Relaxed structures: Fm-3m SnTe(100) on I41/amd TbVO4(110)

5 cells of SnTe(100) on 3 of TbVO4(110), with [001] along [001]; the film is strained by −0.7% and −4.6% in the plane and +0.3% along its normal. The learned potential PET-MAD placed the film on the substrate, for up to three pairs of terminations. DFT then relaxed up to 6 Å on each side of the interface, with the rest of the substrate held and the rest of the film rigid, and the same atoms of each slab alone.

The interface (96 O, 35 Sn, 24 Tb, 35 Te and 24 V atoms), relaxed in r2SCAN+rVV10:
214
Lattice="3.3325 5.338 0 -14.4918 5.338 0 0 0 56" pbc="T T F"
O -1.318 1.217 7.534
O -7.223 4.12 7.527
O -1.281 4.12 7.527
O -9.868 6.555 7.534
O -3.927 6.555 7.534
O -9.832 9.458 7.527
V -7.247 2.67 8.398
V -1.305 2.67 8.398
V -9.855 8.008 8.398
Tb -11.524 5.339 8.627
Tb -5.582 5.339 8.627
Tb 0.359 5.339 8.627
O -2.739 2.3 9.347
O -11.29 7.638 9.347
O -5.348 7.638 9.347
O -5.819 3.04 9.357
O 0.122 3.04 9.357
O -8.428 8.378 9.357
O -9.935 4.92 10.115
O -3.994 4.92 10.115
O 1.947 4.92 10.115
O -13.112 5.761 10.11
O -7.171 5.761 10.11
O -1.229 5.761 10.11
V 0 0.001 11.026
Tb -4.275 2.67 10.973
Tb 1.666 2.67 10.973
V -8.551 5.339 11.026
V -2.609 5.339 11.026
Tb -6.884 8.008 10.973
O -0.197 1.411 11.947
O -8.349 3.924 11.941
O -2.407 3.924 11.941
O -8.748 6.749 11.947
O -2.806 6.749 11.947
O -10.958 9.262 11.941
O -3.168 1.417 12.585
O -5.381 3.92 12.588
O 0.56 3.92 12.588
O -11.718 6.755 12.585
O -5.777 6.755 12.585
O -7.99 9.258 12.588
Tb -7.246 2.669 13.516
Tb -1.304 2.669 13.516
V -11.521 5.338 13.516
V -5.58 5.338 13.516
V 0.362 5.338 13.516
Tb -9.855 8.007 13.516
O -12.889 4.903 14.445
O -6.947 4.903 14.445
O -1.006 4.903 14.445
O -10.154 5.773 14.445
O -4.212 5.773 14.445
O 1.729 5.773 14.445
O -5.643 2.234 15.107
O 0.299 2.234 15.107
O -2.908 3.104 15.107
O -8.252 7.572 15.107
O -11.458 8.442 15.107
O -5.517 8.442 15.107
Tb 0 0 16.036
V -4.275 2.669 16.036
V 1.666 2.669 16.036
Tb -8.55 5.338 16.036
Tb -2.609 5.338 16.036
V -6.884 8.007 16.036
O -10.426 4.089 16.965
O -4.485 4.089 16.965
O 1.457 4.089 16.965
O -12.616 6.587 16.965
O -6.675 6.587 16.965
O -0.733 6.587 16.965
O -1.095 1.249 17.627
O -7.455 4.089 17.627
O -1.514 4.089 17.627
O -9.646 6.587 17.627
O -3.704 6.587 17.627
O -10.064 9.427 17.627
V -7.246 2.669 18.556
V -1.304 2.669 18.556
Tb -11.521 5.338 18.556
Tb -5.58 5.338 18.556
Tb 0.362 5.338 18.556
V -9.855 8.007 18.556
O -2.672 2.234 19.485
O -5.879 3.104 19.485
O 0.063 3.104 19.485
O -11.222 7.572 19.485
O -5.281 7.572 19.485
O -8.488 8.442 19.485
O -9.918 4.903 20.147
O -3.976 4.903 20.147
O 1.965 4.903 20.147
O -13.124 5.773 20.147
O -7.183 5.773 20.147
O -1.242 5.773 20.147
V 0 0 21.076
Tb -4.275 2.669 21.076
Tb 1.666 2.669 21.076
V -8.55 5.338 21.076
V -2.609 5.338 21.076
Tb -6.884 8.007 21.076
O -8.361 3.917 21.999
O -8.74 6.759 21.998
O -2.829 6.772 21.972
O -10.94 9.242 21.972
O -0.199 1.402 22.055
O -2.411 3.936 22.055
O -5.429 3.951 22.619
O -11.673 6.725 22.619
O -5.852 6.769 22.68
O -7.918 9.244 22.679
O -3.187 1.414 22.769
O 0.576 3.925 22.769
Tb -9.803 8.01 23.542
Tb -3.966 8.003 23.543
V -11.464 5.338 23.57
V -5.638 5.338 23.571
Tb -1.305 2.669 23.694
V 0.361 5.338 23.696
O -12.876 4.88 24.437
O -4.224 5.796 24.435
O -6.996 4.885 24.52
O -10.105 5.789 24.518
O -1.014 4.88 24.64
O 1.736 5.796 24.639
O -5.598 2.135 24.944
O -11.501 8.541 24.943
O -8.281 7.579 25.264
O -5.489 8.429 25.266
O 0.242 2.301 25.453
O -2.851 3.038 25.456
Tb -14.348 5.344 25.992
Tb -2.754 5.335 25.991
V -4.461 2.722 26.08
Tb -8.553 5.335 26.068
V -12.641 7.957 26.078
V -6.886 8.005 26.182
O -4.817 4.244 26.611
O -12.286 6.437 26.617
O -10.382 4.14 27.067
O -6.732 6.531 27.072
O 2.161 3.869 27.276
O -1.442 6.814 27.282
Te -7.838 3.445 29.141
Te -9.271 7.211 29.159
Sn -10.762 4.565 29.324
Sn -6.379 6.105 29.323
Te -3.666 4.625 29.435
Te -13.467 6.04 29.431
Sn -1.941 7.22 29.486
Sn -11.845 8.796 29.489
Sn -1.315 2.683 29.605
Te 0.318 5.268 29.607
Sn -8.034 3.296 32.46
Sn -9.114 7.34 32.469
Te -1.347 2.617 32.597
Sn -3.806 4.452 32.553
Te -10.724 4.698 32.608
Sn 0.327 5.299 32.58
Te -6.433 5.915 32.617
Sn -13.348 6.181 32.554
Te -2.164 7.013 32.714
Te -11.666 8.932 32.708
Sn -1.333 2.632 35.775
Te -8.13 3.166 35.775
Te -3.899 4.234 35.775
Sn -10.695 4.768 35.775
Te 0.333 5.301 35.775
Sn -6.464 5.835 35.775
Te -13.26 6.369 35.775
Sn -2.232 6.903 35.775
Te -9.029 7.437 35.775
Sn -11.594 9.038 35.775
Te -1.333 2.632 38.953
Sn -8.13 3.166 38.953
Sn -3.899 4.234 38.953
Te -10.695 4.768 38.953
Sn 0.333 5.301 38.953
Te -6.464 5.835 38.953
Sn -13.26 6.369 38.953
Te -2.232 6.903 38.953
Sn -9.029 7.437 38.953
Te -11.594 9.038 38.953
Sn -1.333 2.632 42.131
Te -8.13 3.166 42.131
Te -3.899 4.234 42.131
Sn -10.695 4.768 42.131
Te 0.333 5.301 42.131
Sn -6.464 5.835 42.131
Te -13.26 6.369 42.131
Sn -2.232 6.903 42.131
Te -9.029 7.437 42.131
Sn -11.594 9.038 42.131
Te -1.346 2.625 45.342
Te -10.708 4.76 45.342
Te -6.476 5.828 45.342
Te -2.245 6.895 45.342
Te -11.607 9.031 45.342
Sn -8.138 3.168 45.409
Sn -3.907 4.236 45.409
Sn 0.325 5.303 45.409
Sn -13.268 6.371 45.409
Sn -9.037 7.439 45.409
Sn -1.336 2.63 48.343
Sn -10.697 4.766 48.343
Sn -6.466 5.833 48.343
Sn -2.234 6.901 48.343
Sn -11.596 9.036 48.343
Te -8.138 3.155 48.482
Te -3.907 4.223 48.482
Te 0.325 5.29 48.482
Te -13.268 6.358 48.482
Te -9.037 7.426 48.482

The strained slab of Fm-3m SnTe(100) alone (35 Sn and 35 Te atoms), relaxed in r2SCAN+rVV10:
70
Lattice="3.3325 5.338 0 -14.4918 5.338 0 0 0 33.6" pbc="T T F"
Te -8.136 3.176 7.276
Te -3.908 4.241 7.276
Te 0.33 5.313 7.277
Te -13.262 6.383 7.276
Te -9.033 7.452 7.275
Sn -1.336 2.65 7.414
Sn -10.694 4.787 7.411
Sn -6.462 5.857 7.412
Sn -2.226 6.928 7.413
Sn -11.589 9.064 7.412
Sn -8.131 3.182 10.342
Sn -3.897 4.252 10.341
Sn 0.329 5.315 10.342
Sn -13.263 6.384 10.342
Sn -9.03 7.449 10.341
Te -1.336 2.641 10.409
Te -10.699 4.777 10.408
Te -6.465 5.847 10.408
Te -2.233 6.917 10.409
Te -11.597 9.049 10.406
Sn -1.329 2.648 13.618
Te -8.125 3.182 13.618
Te -3.894 4.249 13.618
Sn -10.69 4.783 13.618
Te 0.338 5.317 13.618
Sn -6.459 5.851 13.618
Te -13.255 6.385 13.618
Sn -2.228 6.918 13.618
Te -9.024 7.452 13.618
Sn -11.589 9.053 13.618
Te -1.329 2.648 16.796
Sn -8.125 3.182 16.796
Sn -3.894 4.249 16.796
Te -10.69 4.783 16.796
Sn 0.338 5.317 16.796
Te -6.459 5.851 16.796
Sn -13.255 6.385 16.796
Te -2.228 6.918 16.796
Sn -9.024 7.452 16.796
Te -11.589 9.053 16.796
Sn -1.329 2.648 19.974
Te -8.125 3.182 19.974
Te -3.894 4.249 19.974
Sn -10.69 4.783 19.974
Te 0.338 5.317 19.974
Sn -6.459 5.851 19.974
Te -13.255 6.385 19.974
Sn -2.228 6.918 19.974
Te -9.024 7.452 19.974
Sn -11.589 9.053 19.974
Te -1.341 2.641 23.185
Te -10.703 4.776 23.185
Te -6.472 5.843 23.185
Te -2.24 6.911 23.185
Te -11.602 9.046 23.185
Sn -8.133 3.184 23.252
Sn -3.902 4.251 23.252
Sn 0.33 5.319 23.252
Sn -13.263 6.386 23.252
Sn -9.032 7.454 23.252
Sn -1.331 2.646 26.186
Sn -10.692 4.781 26.186
Sn -6.461 5.849 26.186
Sn -2.23 6.916 26.186
Sn -11.591 9.052 26.186
Te -8.133 3.171 26.325
Te -3.902 4.238 26.325
Te 0.33 5.306 26.325
Te -13.263 6.373 26.325
Te -9.032 7.441 26.325
